Relaxed point defects in GaN (P63mc)

Each is one defect in a periodic cell, named by the atoms that it adds and removes. Nearby atoms may have rearranged, and its site needn't be the most stable one. Unless it was free, the lattice is the bulk crystal's, which may come from another functional.

One interstitial Fe atom (FeGa36N36, charge +3, atomic moments summing to 4.7 μB), loosely relaxed in HSE06:
73
Lattice="9.5494 0 0 4.7747 8.27 0 0 0 10.3669" pbc="T T T"
Ga 3.202 1.846 0.002
Ga 6.36 1.847 0.002
Ga 4.782 4.579 0.002
Fe 9.55 0.003 1.184
N 9.555 1.782 1.928
N 7.955 4.59 1.942
N 11.148 4.589 1.941
N 6.322 7.38 1.926
N 9.551 7.355 1.942
N 12.781 7.376 1.926
N 3.207 1.848 1.952
N 6.346 1.85 1.952
N 4.778 4.566 1.951
Ga 4.776 0.92 2.609
Ga 3.187 3.672 2.61
Ga 6.367 3.673 2.61
Ga 9.551 3.703 2.593
Ga 7.986 6.415 2.593
Ga 11.114 6.413 2.595
Ga 1.731 0.995 2.734
Ga 7.82 0.996 2.735
Ga 4.776 6.272 2.733
N 4.782 0.928 4.548
N 3.197 3.674 4.548
N 6.367 3.674 4.548
N 9.556 3.668 4.522
N 7.955 6.439 4.522
N 11.156 6.439 4.523
N 1.606 0.925 4.607
N 7.956 0.926 4.608
N 4.781 6.424 4.606
Ga 3.214 1.854 5.229
Ga 6.348 1.855 5.23
Ga 9.556 1.856 5.212
Ga 4.781 4.567 5.229
Ga 7.957 4.593 5.163
Ga 11.155 4.592 5.163
Ga 6.386 7.345 5.213
Ga 12.726 7.345 5.213
Ga 9.555 7.362 5.163
N 7.95 4.587 7.105
N 11.153 4.587 7.105
N 9.551 7.36 7.105
N 3.189 1.838 7.167
N 6.365 1.837 7.168
N 9.551 1.843 7.161
N 4.777 4.587 7.168
N 6.375 7.344 7.161
N 12.729 7.345 7.162
Ga 1.6 0.92 7.738
Ga 7.955 0.92 7.74
Ga 9.552 3.71 7.707
Ga 4.778 6.423 7.741
Ga 7.991 6.412 7.708
Ga 11.113 6.413 7.708
Ga 4.777 0.912 7.782
Ga 3.181 3.676 7.781
Ga 6.373 3.676 7.781
N 1.577 0.908 9.749
N 4.782 0.919 9.737
N 3.188 3.678 9.736
N 6.376 3.677 9.736
N 9.555 3.763 9.673
N 8.036 6.391 9.674
N 11.077 6.393 9.674
N 7.989 0.907 9.754
N 4.782 6.458 9.753
Ga 9.558 1.993 10.148
Ga 6.505 7.276 10.155
Ga 12.607 7.274 10.155
Ga 7.952 4.589 10.361
Ga 11.159 4.589 10.36
Ga 9.556 7.366 10.359

One interstitial Fe atom (FeGa36N36, charge +2, atomic moments summing to 3.8 μB), loosely relaxed in HSE06:
73
Lattice="9.5494 0 0 4.7747 8.27 0 0 0 10.3669" pbc="T T T"
Fe 0.002 0 1.372
N 9.553 1.845 1.926
N 3.212 1.851 1.944
N 6.341 1.852 1.944
N 4.777 4.56 1.944
N 7.957 4.59 1.939
N 11.146 4.59 1.939
N 6.376 7.345 1.928
N 12.728 7.344 1.927
N 9.552 7.352 1.94
Ga 4.777 0.915 2.596
Ga 3.183 3.674 2.597
Ga 6.371 3.675 2.598
Ga 9.551 3.705 2.589
Ga 7.987 6.414 2.589
Ga 11.116 6.414 2.59
Ga 1.737 0.999 2.728
Ga 7.816 0.999 2.729
Ga 4.777 6.265 2.728
N 4.782 0.926 4.54
N 3.195 3.675 4.54
N 6.369 3.675 4.541
N 9.556 3.674 4.525
N 7.961 6.437 4.526
N 11.151 6.437 4.526
N 1.609 0.927 4.603
N 7.953 0.928 4.603
N 4.781 6.421 4.603
Ga 3.216 1.855 5.222
Ga 6.346 1.855 5.223
Ga 9.556 1.858 5.205
Ga 4.781 4.566 5.223
Ga 7.96 4.594 5.168
Ga 11.152 4.594 5.168
Ga 6.388 7.344 5.206
Ga 12.724 7.344 5.206
Ga 9.556 7.359 5.168
N 9.551 1.842 7.146
N 7.952 4.588 7.109
N 11.15 4.587 7.109
N 6.373 7.345 7.147
N 12.729 7.345 7.148
N 9.551 7.357 7.11
N 3.194 1.841 7.153
N 6.359 1.841 7.154
N 4.777 4.581 7.154
Ga 1.603 0.922 7.742
Ga 7.951 0.922 7.743
Ga 9.551 3.699 7.725
Ga 4.777 6.42 7.744
Ga 7.982 6.417 7.726
Ga 11.121 6.417 7.725
Ga 4.777 0.912 7.78
Ga 3.181 3.676 7.78
Ga 6.373 3.676 7.78
N 1.603 0.923 9.714
N 4.782 0.918 9.732
N 7.962 0.922 9.716
N 3.188 3.678 9.732
N 6.375 3.678 9.732
N 9.556 3.731 9.681
N 4.782 6.431 9.717
N 8.011 6.406 9.682
N 11.101 6.407 9.681
Ga 9.557 1.937 10.198
Ga 6.459 7.305 10.2
Ga 12.653 7.303 10.199
Ga 3.197 1.844 10.353
Ga 6.366 1.844 10.354
Ga 4.781 4.588 10.354
Ga 7.959 4.593 10.354
Ga 11.153 4.593 10.353
Ga 9.556 7.359 10.353

One interstitial Fe atom (FeGa36N36, charge +1, atomic moments summing to 2.9 μB), loosely relaxed in HSE06:
73
Lattice="9.5494 0 0 4.7747 8.27 0 0 0 10.3669" pbc="T T T"
Fe 9.474 0.04 1.439
N 3.23 1.847 1.947
N 6.372 1.834 1.948
N 9.621 1.926 1.906
N 4.79 4.549 1.947
N 7.958 4.597 1.944
N 11.145 4.589 1.945
N 12.687 7.244 1.907
N 6.399 7.334 1.946
N 9.545 7.348 1.943
Ga 4.792 0.91 2.59
Ga 3.185 3.673 2.587
Ga 6.382 3.664 2.591
Ga 9.553 3.707 2.588
Ga 7.971 6.424 2.591
Ga 11.114 6.411 2.588
Ga 1.723 0.991 2.689
Ga 7.864 0.964 2.71
Ga 4.774 6.28 2.698
N 4.787 0.923 4.54
N 3.196 3.676 4.539
N 6.374 3.674 4.541
N 9.557 3.679 4.536
N 7.966 6.434 4.538
N 11.148 6.433 4.538
N 1.617 0.93 4.585
N 7.956 0.925 4.596
N 4.783 6.415 4.588
Ga 3.215 1.851 5.211
Ga 6.353 1.851 5.213
Ga 9.563 1.854 5.19
Ga 4.784 4.568 5.214
Ga 7.963 4.596 5.171
Ga 11.154 4.593 5.168
Ga 6.385 7.348 5.187
Ga 12.73 7.34 5.196
Ga 9.556 7.356 5.171
N 3.195 1.842 7.147
N 6.357 1.842 7.146
N 9.553 1.842 7.135
N 4.777 4.582 7.148
N 7.951 4.593 7.116
N 11.149 4.588 7.113
N 6.369 7.349 7.132
N 12.729 7.344 7.14
N 9.546 7.357 7.116
Ga 1.603 0.92 7.747
Ga 7.952 0.923 7.741
Ga 9.55 3.695 7.73
Ga 4.78 6.423 7.75
Ga 7.968 6.426 7.74
Ga 11.121 6.42 7.73
Ga 4.777 0.914 7.78
Ga 3.181 3.677 7.78
Ga 6.371 3.676 7.781
N 1.609 0.928 9.705
N 4.781 0.919 9.732
N 7.951 0.929 9.694
N 3.185 3.681 9.732
N 6.372 3.678 9.732
N 9.549 3.728 9.679
N 4.779 6.425 9.709
N 7.979 6.424 9.692
N 11.098 6.412 9.678
Ga 9.565 1.926 10.234
Ga 12.66 7.304 10.227
Ga 6.42 7.33 10.284
Ga 3.194 1.844 10.356
Ga 6.373 1.839 10.352
Ga 4.779 4.594 10.356
Ga 7.956 4.602 10.354
Ga 11.145 4.595 10.358
Ga 9.544 7.355 10.355

One interstitial Fe atom (FeGa36N36, atomic moments summing to 1.9 μB), relaxed in HSE06:
73
Lattice="9.5494 0 0 4.7747 8.27 0 0 0 10.3669" pbc="T T T"
Fe 0.056 0.042 1.56
N 9.49 1.977 1.874
N 7.963 4.594 1.943
N 11.141 4.595 1.942
N 6.452 7.221 1.88
N 9.553 7.346 1.942
N 12.656 7.295 1.91
N 3.196 1.84 1.956
N 6.339 1.844 1.951
N 4.77 4.561 1.95
Ga 4.775 0.907 2.585
Ga 3.176 3.676 2.585
Ga 6.376 3.678 2.58
Ga 9.549 3.707 2.586
Ga 7.987 6.411 2.586
Ga 11.127 6.42 2.584
Ga 1.684 0.965 2.706
Ga 7.873 0.97 2.678
Ga 4.781 6.331 2.674
N 4.781 0.922 4.538
N 3.192 3.676 4.538
N 6.372 3.677 4.536
N 9.559 3.684 4.539
N 7.972 6.433 4.539
N 11.145 6.432 4.537
N 1.625 0.935 4.608
N 7.944 0.934 4.591
N 4.783 6.411 4.588
Ga 3.217 1.855 5.213
Ga 6.352 1.853 5.205
Ga 9.554 1.851 5.181
Ga 4.782 4.573 5.202
Ga 7.962 4.595 5.172
Ga 11.152 4.596 5.175
Ga 6.382 7.345 5.181
Ga 12.732 7.348 5.176
Ga 9.558 7.356 5.175
N 3.201 1.845 7.146
N 6.354 1.844 7.141
N 9.55 1.84 7.125
N 4.777 4.576 7.139
N 7.952 4.588 7.115
N 11.152 4.589 7.119
N 6.372 7.345 7.124
N 12.73 7.345 7.12
N 9.554 7.357 7.119
Ga 1.602 0.92 7.74
Ga 7.951 0.918 7.741
Ga 9.552 3.687 7.741
Ga 4.774 6.421 7.742
Ga 7.971 6.424 7.742
Ga 11.136 6.426 7.748
Ga 4.778 0.915 7.789
Ga 3.184 3.676 7.788
Ga 6.37 3.675 7.785
N 1.617 0.932 9.678
N 4.78 0.92 9.737
N 7.942 0.928 9.679
N 3.189 3.676 9.737
N 6.373 3.677 9.734
N 9.556 3.711 9.677
N 4.777 6.411 9.681
N 7.992 6.418 9.679
N 11.127 6.423 9.689
Ga 9.55 1.886 10.273
Ga 6.409 7.326 10.278
Ga 12.707 7.334 10.294
Ga 3.181 1.835 10.362
Ga 6.376 1.837 10.363
Ga 4.78 4.6 10.362
Ga 7.968 4.598 10.358
Ga 11.144 4.598 10.356
Ga 9.556 7.349 10.356

One interstitial Fe atom (FeGa36N36, charge +4, atomic moments summing to 2 μB), loosely relaxed in HSE06:
73
Lattice="9.5494 0 0 4.7747 8.27 0 0 0 10.3669" pbc="T T T"
Ga 3.2 1.856 0.04
Ga 6.344 1.856 0.042
Ga 4.772 4.583 0.039
Ga 7.936 4.595 0
Fe 9.54 0.099 0.96
N 9.549 1.695 1.88
N 7.94 4.596 1.948
N 11.142 4.589 1.944
N 6.242 7.419 1.896
N 9.54 7.367 1.946
N 12.837 7.412 1.889
N 3.189 1.849 1.978
N 6.344 1.851 1.98
N 4.767 4.579 1.976
Ga 4.766 0.935 2.636
Ga 3.189 3.673 2.635
Ga 6.346 3.675 2.636
Ga 9.537 3.745 2.611
Ga 7.988 6.414 2.61
Ga 11.085 6.411 2.613
Ga 1.712 0.958 2.732
Ga 7.821 0.958 2.733
Ga 4.767 6.324 2.713
N 9.543 3.663 4.521
N 7.938 6.448 4.524
N 11.147 6.446 4.524
N 1.591 0.925 4.611
N 4.771 0.934 4.569
N 7.948 0.925 4.611
N 3.187 3.675 4.568
N 6.353 3.676 4.569
N 4.769 6.429 4.605
Ga 9.544 1.847 5.221
Ga 3.197 1.855 5.241
Ga 6.343 1.856 5.242
Ga 4.77 4.583 5.239
Ga 7.936 4.595 5.169
Ga 11.153 4.593 5.168
Ga 6.361 7.348 5.222
Ga 12.725 7.347 5.223
Ga 9.543 7.373 5.175
N 7.934 4.595 7.106
N 11.147 4.593 7.104
N 9.54 7.365 7.114
N 3.172 1.838 7.192
N 6.362 1.837 7.194
N 9.541 1.849 7.186
N 4.765 4.6 7.191
N 6.362 7.347 7.176
N 12.718 7.346 7.178
Ga 1.587 0.912 7.747
Ga 7.949 0.912 7.748
Ga 9.54 3.734 7.687
Ga 7.98 6.417 7.711
Ga 11.099 6.416 7.709
Ga 4.767 0.916 7.794
Ga 3.172 3.681 7.791
Ga 6.359 3.681 7.792
Ga 4.767 6.437 7.761
N 9.543 3.808 9.659
N 8.04 6.387 9.676
N 11.049 6.388 9.673
N 1.541 0.892 9.817
N 4.773 0.926 9.752
N 8.005 0.888 9.825
N 3.18 3.681 9.75
N 6.363 3.681 9.751
N 4.769 6.506 9.809
Ga 9.549 2.056 10.079
Ga 6.536 7.247 10.214
Ga 12.554 7.243 10.208
Ga 11.154 4.594 10.361
Ga 9.545 7.374 10.363

One interstitial Fe atom (FeGa36N36, charge -2, atomic moments summing to 1.8 μB), loosely relaxed in HSE06:
73
Lattice="9.5494 0 0 4.7747 8.27 0 0 0 10.3669" pbc="T T T"
Fe 0.217 0.101 1.705
N 6.336 1.839 1.945
N 3.31 1.91 1.941
N 9.313 1.981 1.871
N 4.758 4.555 1.944
N 7.967 4.592 1.941
N 11.129 4.578 1.941
N 6.364 7.028 1.861
N 9.528 7.35 1.941
N 12.637 7.294 1.917
Ga 4.805 0.908 2.59
Ga 3.187 3.704 2.591
Ga 6.374 3.677 2.565
Ga 9.528 3.683 2.579
Ga 7.953 6.405 2.576
Ga 11.102 6.41 2.57
Ga 7.856 0.931 2.665
Ga 1.809 1.064 2.691
Ga 4.732 6.32 2.669
N 4.79 0.92 4.545
N 3.191 3.687 4.545
N 6.37 3.676 4.53
N 9.552 3.68 4.537
N 7.964 6.432 4.536
N 11.133 6.427 4.53
N 7.938 0.922 4.592
N 1.656 0.959 4.617
N 4.767 6.408 4.594
Ga 9.558 1.841 5.159
Ga 3.238 1.868 5.224
Ga 6.361 1.853 5.203
Ga 4.786 4.577 5.204
Ga 7.959 4.595 5.171
Ga 11.143 4.595 5.174
Ga 12.722 7.343 5.177
Ga 6.373 7.357 5.154
Ga 9.551 7.352 5.173
N 6.36 1.847 7.141
N 9.55 1.84 7.109
N 3.215 1.854 7.148
N 4.782 4.579 7.139
N 7.956 4.59 7.119
N 11.148 4.591 7.12
N 6.37 7.348 7.104
N 12.724 7.345 7.118
N 9.553 7.355 7.12
Ga 1.606 0.923 7.722
Ga 7.956 0.917 7.739
Ga 4.774 6.427 7.737
Ga 7.962 6.43 7.749
Ga 4.785 0.914 7.787
Ga 3.187 3.682 7.787
Ga 6.373 3.677 7.788
Ga 9.552 3.677 7.751
Ga 11.137 6.427 7.764
N 1.634 0.941 9.642
N 4.785 0.917 9.727
N 7.934 0.925 9.662
N 3.187 3.682 9.727
N 6.373 3.678 9.734
N 9.555 3.689 9.685
N 4.768 6.407 9.659
N 7.977 6.425 9.683
N 11.139 6.431 9.703
Ga 9.555 1.839 10.307
Ga 6.376 7.346 10.305
Ga 12.748 7.358 10.33
Ga 3.188 1.839 10.356
Ga 6.38 1.834 10.363
Ga 4.779 4.607 10.363
Ga 7.971 4.599 10.361
Ga 11.14 4.596 10.352
Ga 9.552 7.346 10.352

One interstitial Fe atom (FeGa36N36, charge -1, atomic moments summing to 1.1 μB), loosely relaxed in HSE06:
73
Lattice="9.5494 0 0 4.7747 8.27 0 0 0 10.3669" pbc="T T T"
Ga 7.963 4.615 0
Fe 9.654 0.309 1.631
N 9.219 2.086 1.736
N 4.768 4.558 1.948
N 11.139 4.574 1.942
N 6.385 7.171 1.919
N 12.691 7.254 1.927
N 3.255 1.84 1.962
N 6.317 1.83 1.957
N 7.949 4.627 1.952
N 9.549 7.341 1.95
Ga 4.794 0.899 2.596
Ga 3.187 3.671 2.577
Ga 6.378 3.676 2.562
Ga 9.529 3.697 2.564
Ga 4.773 6.368 2.631
Ga 7.964 6.423 2.586
Ga 11.129 6.405 2.569
Ga 7.843 0.956 2.688
Ga 1.79 0.94 2.759
N 3.2 3.672 4.536
N 6.379 3.671 4.529
N 9.564 3.67 4.535
N 7.98 6.425 4.55
N 11.144 6.42 4.533
N 4.797 0.909 4.553
N 7.936 0.924 4.609
N 4.786 6.413 4.572
N 1.675 0.923 4.668
Ga 9.569 1.829 5.158
Ga 3.249 1.858 5.233
Ga 6.358 1.851 5.21
Ga 4.79 4.577 5.18
Ga 7.968 4.588 5.166
Ga 11.157 4.587 5.165
Ga 6.387 7.327 5.188
Ga 9.564 7.342 5.188
Ga 12.734 7.334 5.166
N 6.356 1.84 7.142
N 9.553 1.838 7.111
N 4.784 4.561 7.12
N 7.95 4.593 7.115
N 11.16 4.589 7.114
N 6.369 7.333 7.125
N 9.554 7.347 7.138
N 12.732 7.329 7.106
N 3.219 1.845 7.155
Ga 1.61 0.915 7.726
Ga 7.954 0.9 7.721
Ga 9.554 3.69 7.724
Ga 4.775 6.403 7.732
Ga 4.786 0.909 7.801
Ga 3.191 3.672 7.788
Ga 6.375 3.669 7.786
Ga 7.959 6.428 7.779
Ga 11.146 6.424 7.773
N 7.935 0.905 9.638
N 1.622 0.951 9.642
N 9.553 3.743 9.647
N 4.77 6.357 9.642
N 4.787 0.918 9.743
N 3.187 3.665 9.736
N 6.383 3.662 9.736
N 7.947 6.45 9.714
N 11.147 6.436 9.714
Ga 9.53 1.899 10.22
Ga 12.785 7.34 10.337
Ga 6.298 7.367 10.346
Ga 3.176 1.821 10.362
Ga 6.398 1.818 10.366
Ga 4.784 4.577 10.359
Ga 11.146 4.602 10.35
Ga 9.548 7.346 10.356
